Relaxed structures from a DFT study of these cases:
- an O vacancy near the interface of amorphous Al2O3 on amorphous InGa3Zn2O8
- an O vacancy with added 2 H near the interface of amorphous Al2O3 on amorphous InGa3Zn2O8

They can include metastable forms and reference structures, such as a clean host or a free molecule. Learned potentials proposed many of the starting structures, and made any amorphous part.

A periodic cell (Al52Ga30H2In10O157Zn20, charge +2), relaxed in HSE06:
271
Lattice="11 0 0 0 11 0 0 0 25.3497" pbc="T T T"
Ga 8.391 3.871 0.173
O 7.878 9.377 0.22
O 0.312 9.911 0.267
In 2.583 3.944 0.368
Zn 7.522 0.327 0.644
Zn 3.62 0.727 0.719
O 5.665 7.193 0.669
Ga 9.617 9.112 0.878
Ga 5.6 5.258 0.951
O 8.972 5.456 1.02
Ga 3.486 7.35 0.995
O 3.74 5.483 1.131
O 5.842 3.236 1.213
In 10.991 6.205 1.178
O 1.556 7.726 1.168
O 9.143 2.782 1.465
Zn 0.09 2.905 1.61
O 0.442 1.008 1.732
O 3.004 2.377 1.68
O 3.33 10.15 1.768
Zn 1.493 9.703 1.871
O 9.027 10.569 2.09
O 6.32 0.45 2.182
O 0.762 4.55 2.328
O 9.891 7.802 2.257
Zn 8.305 6.411 2.61
Ga 6.098 2.183 2.658
O 6.045 5.565 2.798
O 3.986 7.833 2.752
Ga 10.331 0.415 3.073
Zn 8.897 3.561 3.137
O 7.308 8.007 3.104
Ga 5.659 7.343 3.348
In 7.316 10.034 3.349
Ga 2.843 2.112 3.461
Ga 3.908 9.966 3.474
O 0.398 9.87 3.559
O 4.68 2.65 3.881
O 7.38 2.57 3.92
Zn 4.754 4.67 3.862
O 1.007 6.839 3.898
Ga 10.712 8.122 3.882
Ga 1.248 4.947 4.05
O 8.935 5.205 4.041
O 2.936 0.46 4.143
O 10.016 1.836 4.245
Zn 2.857 7.236 4.331
O 5.496 9.815 4.362
O 1.739 3.042 4.565
O 3.108 5.283 4.671
O 8.542 10.707 4.9
O 3.05 9.019 5.013
Zn 1.648 10.387 5.043
Ga 8.301 1.542 5.212
O 5.183 7.301 5.172
O 9.941 8.052 5.515
Ga 5.417 2.58 5.615
O 5.961 4.37 5.62
Zn 10.8 2.932 5.736
O 0.492 4.807 5.784
In 7.997 4.801 5.799
Ga 4.736 8.973 5.98
O 6.61 1.313 6.092
Zn 4.958 5.932 6.43
O 8.822 2.886 6.471
In 2.431 4.035 6.473
Zn 10.675 6.426 6.538
In 8.808 9.421 6.513
O 0.667 10.486 6.635
O 4.011 2.615 6.794
O 4.577 10.594 6.979
O 8.968 5.872 7.206
O 6.848 9.186 7.212
O 0.976 2.672 7.412
O 1.194 7.295 7.361
Ga 6.378 10.996 7.383
Zn 1.535 0.833 7.621
O 3.586 5.27 7.708
Ga 0.808 8.993 7.721
O 8.475 0.301 7.822
O 4.112 8.213 7.76
O 6.167 6.177 7.899
O 9.973 9.077 8.307
Ga 4.348 2.055 8.52
In 7.974 2.379 8.544
Zn 2.759 6.906 8.496
Ga 3.769 9.954 8.568
Zn 7.914 5.564 8.738
O 6.014 1.276 8.751
O 3.062 0.815 8.85
In 5.955 7.971 8.93
O 6.793 3.996 9.042
Ga 5.124 4.922 9.006
O 1.96 9.611 9.011
Ga 0.218 2.831 9.111
Ga 9.502 10.793 9.332
O 0.047 0.925 9.413
O 9.552 3.435 9.483
O 4.133 3.431 9.692
O 7.808 7.298 9.842
Ga 9.531 7.948 9.776
O 5.216 9.766 9.798
O 4.783 6.426 10.076
O 10.546 6.532 10.092
O 1.215 3.945 10.171
H 1.019 6.802 10.2
Zn 1.725 0.21 10.289
O 8.18 0.858 10.342
O 1.978 7.094 10.35
Zn 6.171 0.335 10.539
O 9.681 9.503 10.761
Ga 2.799 3.466 10.997
In 10.328 4.82 11.157
O 2.384 1.685 11.515
H 2.23 9.855 11.451
Ga 1.916 8.329 11.714
In 9.397 1.467 11.821
Ga 4.395 6.432 11.839
Zn 7.706 6.851 11.79
O 3.654 4.692 12.135
O 5.454 1.088 12.162
O 10.445 3.063 12.24
O 8.488 5.173 12.197
O 10.916 0.128 12.341
O 5.937 7.292 12.465
Ga 9.963 9.403 12.678
O 3.267 7.606 12.762
Ga 1.449 1.006 12.947
O 0.434 8.143 12.864
O 8.343 8.422 12.89
O 0.324 5.254 13.101
Zn 4.348 10.895 13.2
Ga 6.455 1.84 13.495
O 6.435 3.658 13.523
O 8.239 1.297 13.56
Al 7.974 4.54 13.749
Ga 6.673 8.499 13.696
O 2.544 10.754 13.742
Zn 4.551 4.261 13.77
Al 10.939 3.699 13.852
Al 0.484 6.719 13.975
O 6.024 10.226 14.034
O 1.052 2.315 14.103
Al 3.444 7.347 14.52
O 9.814 10.053 14.492
O 9.321 3.748 14.646
O 4.565 6.013 14.667
O 7.555 5.794 14.892
O 1.974 6.436 14.929
Ga 9.25 0.718 15.024
O 5.548 1.589 15.199
O 10.291 7.118 15.182
O 3.424 3.606 15.318
O 3.473 8.921 15.278
O 6.246 7.876 15.362
Al 2.292 10.268 15.495
Al 6.215 10.99 15.633
O 0.669 4.047 15.728
Al 10.187 8.847 15.731
Al 2.268 4.897 15.79
Al 5.91 6.135 15.807
Al 1.202 2.255 15.892
Al 8.744 6.553 15.997
O 2.322 0.935 16.085
O 10.402 1.75 16.096
O 0.775 9.513 16.13
O 7.881 0.271 16.176
Al 4.773 2.904 16.26
O 8.643 8.334 16.407
Al 9.711 3.478 16.465
O 5.803 4.356 16.548
O 5.708 9.821 16.799
Al 6.955 8.464 16.921
O 9.071 5.105 16.994
Al 4.194 8.983 16.959
O 8.039 2.828 17.088
O 4.288 7.272 17.184
O 7.024 6.486 17.269
Al 7.353 4.454 17.427
O 2.935 10.082 17.443
O 2.513 5.143 17.505
Al 7.973 1.195 17.723
O 4.356 2.02 17.698
O 1.563 2.521 17.759
Al 2.757 0.983 17.925
Al 1.2 9.499 17.921
Al 2.963 6.727 18.184
O 1.584 7.809 18.241
O 10.374 3.405 18.256
O 6.554 0.594 18.497
Al 1.244 4.232 18.458
O 10.471 9.06 18.472
O 1.058 0.185 18.588
O 9.461 0.754 18.557
Al 10.994 1.736 18.589
O 0.228 5.656 18.66
O 7.089 8.59 18.66
Al 9.564 5.005 19.027
Al 7.412 6.852 19.06
Al 10.901 7.37 19.074
O 7.604 4.743 19.154
O 9.144 6.802 19.183
Al 5.18 1.518 19.269
Al 9.576 10.215 19.481
O 3.469 0.842 19.638
O 4.731 9.281 19.553
Al 6.447 9.977 19.671
O 3.57 6.655 19.811
O 2.035 4.182 20.109
O 6.08 6.418 20.144
O 6.049 2.839 20.19
O 0.606 1.873 20.265
O 8.093 10.267 20.364
Al 1.117 0.128 20.514
Al 6.248 4.644 20.556
Al 4.97 7.782 20.584
O 2.179 9.686 20.581
O 5.686 0.394 20.722
O 9.921 4.645 20.736
Al 3.874 10.392 20.706
O 0.321 7.403 20.781
Al 3.063 5.428 20.921
O 10.568 10.36 20.878
Al 1.46 2.961 21.286
O 4.507 4.55 21.43
O 6.368 8.761 21.366
Al 6.681 1.707 21.529
Al 0.199 5.742 21.632
Al 1.834 8.115 21.58
O 8.351 2.327 21.922
O 3.715 8.216 21.853
O 7.297 4.855 22.043
O 1.959 6.22 22.018
Al 7.742 9.632 21.973
Al 8.939 4.136 22.119
O 1.15 0.417 22.305
O 2.845 2.395 22.265
O 0.621 3.973 22.408
O 3.993 10.865 22.529
Al 4.277 3.331 22.674
Al 10.753 10.201 22.653
O 9.22 9.047 22.758
O 7.208 0.15 22.874
O 5.74 2.389 22.879
O 9.93 5.936 22.874
Al 2.614 0.796 23.088
O 0.951 8.841 23.057
O 5.134 6.446 23.345
Al 6.679 5.771 23.429
Al 8.654 1.538 23.499
Al 9.383 7.441 23.543
Al 4.323 7.945 23.466
Al 5.483 10.851 23.528
O 10.073 0.517 23.901
O 9.369 3.564 23.87
O 7.69 7.129 23.976
Al 0.122 3.965 24.051
O 5.546 9.153 24.055
O 4.159 3.489 24.421
O 3.023 8.055 24.642
O 2.205 0.537 24.736
Al 5.793 2.6 24.788
O 6.729 4.593 24.801
Al 1.183 8.41 24.788
O 5.211 0.863 24.945
O 7.594 1.96 24.87
O 0.664 2.606 25.037
O 0.995 5.157 24.991
O 10.388 7.72 24.972
Al 6.696 8.199 25.016
Al 0.497 0.767 25.226

A periodic cell (Al52Ga30H2In10O157Zn20, charge +3, net moment 1 μB), relaxed in HSE06:
271
Lattice="11 0 0 0 11 0 0 0 25.3497" pbc="T T T"
Ga 8.339 3.935 0.248
O 7.86 9.362 0.195
O 0.302 9.911 0.312
In 2.53 3.86 0.393
O 5.615 7.142 0.588
Zn 7.455 0.283 0.651
Zn 3.615 0.716 0.737
Ga 5.55 5.218 0.934
Ga 3.447 7.273 0.933
Ga 9.575 9.116 0.91
O 3.691 5.423 1.087
O 8.898 5.529 1.071
O 5.808 3.196 1.203
In 10.945 6.21 1.202
O 1.531 7.722 1.154
O 9.002 2.895 1.613
O 0.341 1.041 1.743
Zn 10.946 2.924 1.677
O 2.953 2.325 1.753
Zn 1.468 9.61 1.924
O 3.176 10.407 2.078
O 8.958 10.538 2.145
O 6.259 0.368 2.204
O 9.835 7.797 2.292
O 0.672 4.553 2.365
Ga 6.031 2.11 2.635
Zn 8.236 6.426 2.717
O 3.927 7.822 2.656
O 5.965 5.536 2.773
Ga 10.27 0.41 3.092
O 7.195 8.039 3.082
Zn 8.671 3.695 3.291
Ga 5.567 7.317 3.294
Ga 2.743 2.024 3.529
In 7.25 10.036 3.483
O 0.326 9.846 3.598
Ga 3.792 10.151 3.737
O 4.611 2.526 3.889
O 7.268 2.468 3.947
Zn 4.725 4.579 3.858
O 0.924 6.808 3.901
Ga 10.617 8.084 3.935
Ga 1.202 4.915 4.09
Zn 2.806 7.187 4.166
O 9.992 1.815 4.28
O 8.658 5.288 4.277
O 5.404 9.887 4.524
O 2.743 0.525 4.616
O 1.688 3.053 4.581
O 3.083 5.262 4.647
O 2.944 8.936 4.986
O 8.533 10.682 5.016
O 5.103 7.273 5.128
Ga 8.302 1.542 5.212
Zn 1.37 10.078 5.195
Ga 5.427 2.493 5.588
O 5.871 4.275 5.621
O 10.047 8.145 5.648
Zn 10.758 2.906 5.817
O 0.486 4.798 5.854
Ga 4.559 8.841 6.015
O 6.627 1.257 6.172
In 7.817 5 6.19
Zn 4.817 5.865 6.344
O 8.784 2.893 6.473
In 2.385 3.972 6.509
Zn 10.763 6.47 6.641
In 8.982 9.534 6.75
O 3.97 2.365 6.809
Zn 2.504 0.846 6.858
O 1.186 10.383 7.036
O 4.428 10.483 7.015
O 1.077 2.428 7.327
O 6.963 9.21 7.263
Ga 6.222 10.874 7.313
O 9.144 5.867 7.448
O 1.32 7.242 7.516
O 6.282 6.073 7.62
O 3.653 5.088 7.692
O 4.114 8.13 7.82
O 8.879 0.254 8.069
Ga 0.962 8.901 8.082
In 8.047 2.196 8.431
O 10.128 8.906 8.494
Ga 4.476 1.943 8.58
Zn 2.832 6.625 8.62
O 6.118 1.127 8.728
In 6.109 7.842 8.804
Ga 3.863 9.807 8.77
O 3.204 0.663 8.914
O 7.114 3.982 8.943
Ga 5.468 4.873 8.9
Ga 0.383 2.611 9.042
Zn 8.798 5.072 9.15
O 9.684 3.213 9.449
O 2.09 9.311 9.644
O 4.496 3.367 9.689
O 1.553 3.846 9.827
O 5.395 9.658 9.789
Ga 9.58 10.94 9.79
O 0.161 0.944 9.895
O 4.857 6.326 9.915
Ga 9.414 7.907 9.882
O 7.687 7.403 10.02
Zn 1.889 0.237 10.283
O 9.914 6.215 10.375
O 1.899 6.682 10.396
O 8.186 1.01 10.541
Zn 6.322 0.204 10.595
Ga 3.074 3.498 10.842
O 9.714 9.461 10.961
In 0.557 5.268 11.102
Ga 1.979 8.244 11.326
O 2.483 1.832 11.557
In 9.099 2.566 11.635
Zn 7.799 6.301 11.731
Ga 4.417 6.531 11.691
O 5.354 1.017 12.09
O 10.946 3.464 12.108
O 8.193 4.428 12.12
O 3.574 4.808 12.052
O 3.465 7.985 12.337
Zn 3.611 0.325 12.365
O 6.022 6.856 12.517
Ga 0.904 1.773 12.591
O 10.28 0.99 12.786
O 0.661 8.393 12.787
Ga 9.8 9.08 12.784
O 8.469 7.816 12.972
O 0.706 5.64 13.184
H 1.511 10.168 13.192
Ga 6.228 1.81 13.469
O 8.075 2.09 13.633
Ga 6.726 8.215 13.575
O 1.99 10.912 13.598
O 6.044 3.627 13.732
Zn 4.231 4.229 13.734
Al 7.864 4.069 13.819
H 3.462 8.987 13.771
Al 0.211 4.112 13.912
O 6.56 9.99 13.874
O 1.396 2.763 13.991
Al 0.865 7.101 14.091
O 9.748 9.993 14.381
Ga 9.461 0.912 14.569
O 9.568 4.073 14.608
O 3.475 9.149 14.748
O 7.569 5.596 14.781
O 4.31 5.732 15.111
O 10.463 7.255 15.144
O 5.54 1.319 15.155
O 2.218 6.811 15.164
O 5.867 7.588 15.218
Al 3.926 7.492 15.34
Al 2.273 10.392 15.413
Al 6.455 10.789 15.412
O 3.378 3.456 15.451
Al 8.948 6.402 15.633
Al 6.007 5.744 15.661
O 10.596 1.913 15.843
Al 1.526 2.519 15.753
O 0.898 4.32 15.752
Al 2.589 5.106 15.807
Al 10.066 8.929 15.787
O 8.09 0.33 15.923
O 2.418 1.026 15.98
O 0.76 9.594 16.023
Al 4.859 2.704 16.15
O 8.459 8.118 16.117
Al 9.85 3.527 16.383
O 5.931 4.095 16.495
O 5.775 9.705 16.621
Al 6.808 8.178 16.763
O 9.094 5.167 16.937
O 8.208 2.836 16.988
O 4.031 7.675 17.137
O 6.777 6.34 17.235
O 2.952 10.148 17.281
Al 7.432 4.389 17.397
Al 8.081 1.162 17.496
O 2.642 5.268 17.56
O 4.448 1.948 17.655
O 1.668 2.588 17.713
Al 4.412 9.316 17.657
Al 2.804 1.066 17.849
Al 1.159 9.587 17.776
O 10.482 3.486 18.178
Al 2.859 6.877 18.209
O 10.352 9.115 18.214
O 1.522 7.971 18.316
O 6.675 0.546 18.377
O 9.54 0.817 18.444
Al 1.292 4.322 18.36
O 1.099 0.216 18.523
Al 0.08 1.802 18.49
O 6.974 8.492 18.517
O 0.265 5.757 18.597
Al 9.613 5.061 18.956
Al 7.376 6.768 18.973
Al 10.845 7.45 19.025
O 7.65 4.735 19.115
O 9.115 6.841 19.13
Al 5.287 1.499 19.197
O 4.721 9.321 19.41
Al 9.628 10.294 19.367
O 3.516 0.849 19.571
Al 6.555 9.958 19.571
O 3.594 6.734 19.78
O 2.005 4.249 20.075
O 6.086 6.374 20.13
O 0.639 1.898 20.199
O 6.123 2.792 20.185
O 8.163 10.223 20.272
Al 1.159 0.166 20.461
Al 6.274 4.6 20.54
O 5.718 0.345 20.611
Al 5.006 7.747 20.584
O 2.247 9.747 20.581
O 9.948 4.696 20.676
O 0.297 7.474 20.739
Al 3.928 10.476 20.708
O 10.626 10.336 20.774
Al 3.08 5.453 20.866
Al 1.435 3.015 21.241
O 6.375 8.788 21.208
O 4.5 4.524 21.377
Al 1.836 8.173 21.54
Al 6.723 1.657 21.562
Al 0.197 5.8 21.576
O 3.757 8.277 21.813
Al 7.74 9.646 21.901
O 8.395 2.348 21.961
O 7.315 4.848 22.028
O 1.964 6.271 21.951
Al 8.985 4.198 22.091
O 2.807 2.426 22.236
O 1.131 0.443 22.265
O 0.572 3.986 22.398
O 4.001 10.938 22.511
Al 10.75 10.231 22.591
Al 4.263 3.325 22.654
O 9.212 9.077 22.712
O 7.114 0.118 22.765
O 9.911 5.958 22.827
O 5.733 2.385 22.867
O 0.939 8.872 23.037
Al 2.583 0.83 23.073
O 5.122 6.438 23.232
Al 6.665 5.761 23.402
Al 4.303 7.928 23.441
Al 9.364 7.468 23.516
Al 5.472 10.837 23.525
Al 8.798 1.733 23.584
O 10.108 0.557 23.908
O 9.367 3.591 23.925
O 7.67 7.129 23.935
O 5.53 9.13 24.021
Al 0.132 3.989 24.064
O 4.124 3.437 24.415
O 2.992 8.043 24.611
O 2.201 0.547 24.735
Al 5.787 2.572 24.771
O 6.697 4.584 24.79
Al 1.14 8.421 24.774
O 7.601 1.935 24.884
O 5.216 0.826 24.965
O 0.977 5.178 25.015
O 10.356 7.735 24.963
Al 6.68 8.181 25.001
O 0.648 2.629 25.08
Al 0.492 0.767 25.262

A periodic cell (Al52Ga30In10O158Zn20), relaxed in r2SCAN:
270
Lattice="11 0 0 0 11 0 0 0 25.3497" pbc="T T T"
Ga 8.364 3.872 0.231
O 7.856 9.375 0.25
O 0.282 9.91 0.288
In 2.52 3.926 0.451
Zn 7.584 0.356 0.719
Zn 3.615 0.68 0.733
O 5.64 7.191 0.761
Ga 9.59 9.094 0.923
Ga 5.55 5.238 0.991
Ga 3.424 7.353 1.038
O 8.954 5.44 1.126
O 5.798 3.213 1.233
O 3.693 5.484 1.177
In 10.98 6.192 1.249
O 1.508 7.734 1.206
O 9.038 2.777 1.571
O 3.013 2.314 1.684
Zn 10.977 2.854 1.716
O 3.303 10.066 1.713
O 0.39 0.97 1.798
Zn 1.443 9.73 1.912
O 8.991 10.573 2.099
O 6.257 0.391 2.164
O 0.81 4.47 2.307
O 9.856 7.789 2.314
Ga 6.034 2.128 2.659
Zn 8.285 6.385 2.716
O 6.026 5.514 2.827
O 3.926 7.813 2.799
Ga 10.271 0.37 3.176
Zn 8.783 3.605 3.247
O 7.275 7.971 3.167
Ga 5.616 7.292 3.352
Ga 3.857 9.828 3.441
In 7.263 10.008 3.382
Ga 2.839 2.047 3.463
O 0.366 9.822 3.597
O 1.002 6.74 3.844
O 7.316 2.487 3.924
O 4.651 2.588 3.903
Ga 10.728 8.048 3.935
Zn 4.789 4.631 3.969
O 2.923 0.364 4.078
Ga 1.272 4.836 4.054
O 8.832 5.215 4.21
O 9.996 1.871 4.268
Zn 2.831 7.14 4.448
O 5.438 9.737 4.373
O 1.731 2.943 4.57
O 3.09 5.187 4.71
O 8.636 10.694 4.819
O 2.97 8.959 5.045
O 5.044 7.189 5.149
Zn 1.647 10.409 5.067
Ga 8.281 1.517 5.215
Ga 5.438 2.5 5.627
O 9.965 7.933 5.578
O 5.93 4.289 5.652
Zn 10.712 2.934 5.825
O 0.523 4.727 5.781
Ga 4.669 8.877 5.988
O 6.589 1.163 6.062
In 7.927 4.96 6.066
O 8.756 2.838 6.488
In 2.457 3.946 6.499
In 8.914 9.466 6.503
Zn 5.038 5.91 6.556
Zn 10.727 6.304 6.623
O 0.547 10.406 6.573
O 3.998 2.493 6.789
O 4.483 10.466 7.016
O 6.912 9.167 7.087
O 1.357 7.16 7.199
O 0.957 2.585 7.424
O 6.727 6.285 7.413
Ga 6.274 10.874 7.377
O 9.341 5.408 7.518
Ga 0.816 8.836 7.57
Zn 1.449 0.683 7.665
O 4.242 8.018 7.748
O 8.61 0.239 7.805
O 3.707 5.166 7.792
O 10.036 8.943 8.261
Ga 4.299 1.871 8.501
In 7.973 2.254 8.476
Zn 2.733 6.837 8.556
O 6.016 1.197 8.707
Ga 3.763 9.751 8.677
O 6.796 3.944 8.817
In 6.17 7.845 8.765
O 3.014 0.663 8.853
Zn 7.988 5.491 8.859
O 1.935 9.408 8.868
Ga 0.22 2.762 9.133
Ga 5.105 4.654 9.088
O 0.122 0.833 9.382
Ga 9.551 10.721 9.354
O 5.418 9.659 9.628
O 9.513 3.149 9.683
O 4.136 3.219 9.729
O 7.975 7.222 9.826
Ga 9.708 7.856 9.774
O 5.367 6.187 10.014
O 1.249 3.926 10.1
O 10.878 6.592 10.119
Zn 1.706 0.121 10.317
O 8.153 0.739 10.319
O 2.832 7.121 10.438
Zn 6.225 0.193 10.518
O 9.776 9.446 10.709
Ga 2.798 3.461 11.021
In 10.502 4.941 11.185
O 2.859 9.944 11.236
O 2.407 1.73 11.6
Ga 4.306 6.585 11.554
In 9.303 1.75 11.656
Ga 2.119 8.334 11.65
Zn 7.659 6.832 11.774
O 5.39 1.085 12.015
O 3.695 4.746 12.012
O 8.524 5.148 12.132
O 10.739 0.281 12.235
O 10.578 3.152 12.251
O 5.902 7.425 12.337
Zn 3.809 0.108 12.46
Ga 9.981 9.471 12.608
O 0.547 8.265 12.767
O 8.397 8.415 12.848
Ga 1.231 1.126 12.91
O 3.285 7.571 12.876
O 0.431 5.358 13.131
Ga 6.361 1.73 13.435
O 8.239 1.482 13.477
O 6.407 3.614 13.464
Ga 6.672 8.624 13.577
Zn 4.556 4.35 13.668
Al 7.962 4.493 13.68
O 2.288 10.854 13.697
Al 10.99 3.817 13.879
Al 0.624 6.873 13.925
O 6.278 10.381 13.952
O 1.074 2.426 14.132
O 9.832 10.143 14.431
O 9.356 3.827 14.627
Al 3.524 7.419 14.586
O 4.55 5.996 14.72
O 7.585 5.809 14.804
Ga 9.241 0.824 14.92
O 2.008 6.552 15.022
O 10.342 7.222 15.08
O 5.55 1.625 15.197
O 3.408 3.647 15.305
O 6.219 7.91 15.252
O 3.452 9.061 15.256
Al 2.223 10.361 15.377
Al 6.251 0.029 15.564
Al 5.98 6.138 15.702
Al 10.173 8.935 15.67
O 0.683 4.132 15.779
Al 2.312 4.98 15.803
Al 1.232 2.322 15.902
Al 8.823 6.589 15.853
O 7.921 0.346 16.139
O 2.324 0.972 16.11
O 10.408 1.809 16.082
O 0.756 9.592 16.133
Al 4.781 2.942 16.206
O 8.637 8.347 16.334
Al 9.74 3.549 16.449
O 5.838 4.378 16.496
O 5.721 9.873 16.746
Al 6.928 8.47 16.834
Al 4.163 9.108 16.907
O 9.082 5.192 16.95
O 8.067 2.901 17.073
O 6.974 6.535 17.226
O 4.234 7.408 17.169
Al 7.364 4.52 17.394
O 2.534 5.208 17.536
O 2.944 10.145 17.558
Al 7.998 1.26 17.67
O 4.358 2.095 17.686
O 1.563 2.57 17.784
Al 2.762 1.025 17.931
Al 1.192 9.568 17.911
Al 2.953 6.821 18.184
O 10.366 3.465 18.262
O 1.548 7.872 18.25
O 6.564 0.67 18.463
Al 1.245 4.295 18.455
O 10.445 9.124 18.477
O 1.034 0.239 18.622
O 9.435 0.816 18.595
Al 10.984 1.793 18.606
O 7.071 8.659 18.592
O 0.216 5.712 18.681
Al 9.551 5.06 19.04
Al 7.392 6.921 19.009
O 7.605 4.804 19.129
Al 10.884 7.435 19.072
Al 5.18 1.614 19.244
O 9.123 6.863 19.194
Al 6.452 10.101 19.544
Al 9.549 10.258 19.492
O 4.781 9.353 19.64
O 3.485 0.929 19.652
O 3.546 6.729 19.823
O 2.009 4.225 20.128
O 6.065 6.478 20.108
O 6.045 2.928 20.175
O 0.574 1.917 20.298
O 8.048 10.228 20.366
Al 1.085 0.168 20.539
Al 6.246 4.724 20.547
Al 4.979 7.837 20.641
O 2.189 9.749 20.617
O 5.72 0.477 20.709
O 9.896 4.675 20.749
Al 3.88 10.485 20.712
O 0.312 7.463 20.785
Al 3.041 5.482 20.915
O 10.531 10.399 20.904
Al 1.429 3.012 21.313
O 4.488 4.612 21.439
Al 6.643 1.816 21.523
Al 0.167 5.795 21.637
Al 1.828 8.155 21.599
O 6.341 8.668 21.559
O 3.689 8.206 21.903
O 8.326 2.349 21.977
O 1.925 6.238 22.033
Al 7.707 9.607 21.984
O 7.278 4.898 22.055
Al 8.937 4.191 22.173
O 1.132 0.445 22.334
O 2.823 2.441 22.288
O 0.564 3.99 22.45
O 3.996 10.908 22.535
Al 4.241 3.409 22.709
Al 10.732 10.216 22.679
O 9.878 6.001 22.848
O 9.198 9.064 22.782
O 7.192 0.127 22.922
O 5.721 2.472 22.89
Al 2.602 0.832 23.113
O 0.93 8.861 23.083
O 5.092 6.411 23.445
Al 8.549 1.421 23.499
Al 6.658 5.773 23.473
Al 4.292 7.922 23.511
Al 9.335 7.467 23.581
Al 5.463 10.819 23.569
O 10.034 0.511 23.927
O 9.335 3.686 23.939
Al 0.093 3.967 24.107
O 7.657 7.126 24.051
O 5.476 9.146 24.155
O 4.114 3.518 24.461
O 2.972 8.025 24.666
O 2.172 0.557 24.758
Al 5.756 2.616 24.807
O 6.703 4.586 24.843
Al 1.145 8.403 24.817
O 5.162 0.888 24.93
O 7.574 1.95 24.895
O 0.969 5.184 25.011
O 10.352 7.712 25.009
O 0.592 2.606 25.114
Al 6.657 8.198 25.09
Al 0.464 0.766 25.275
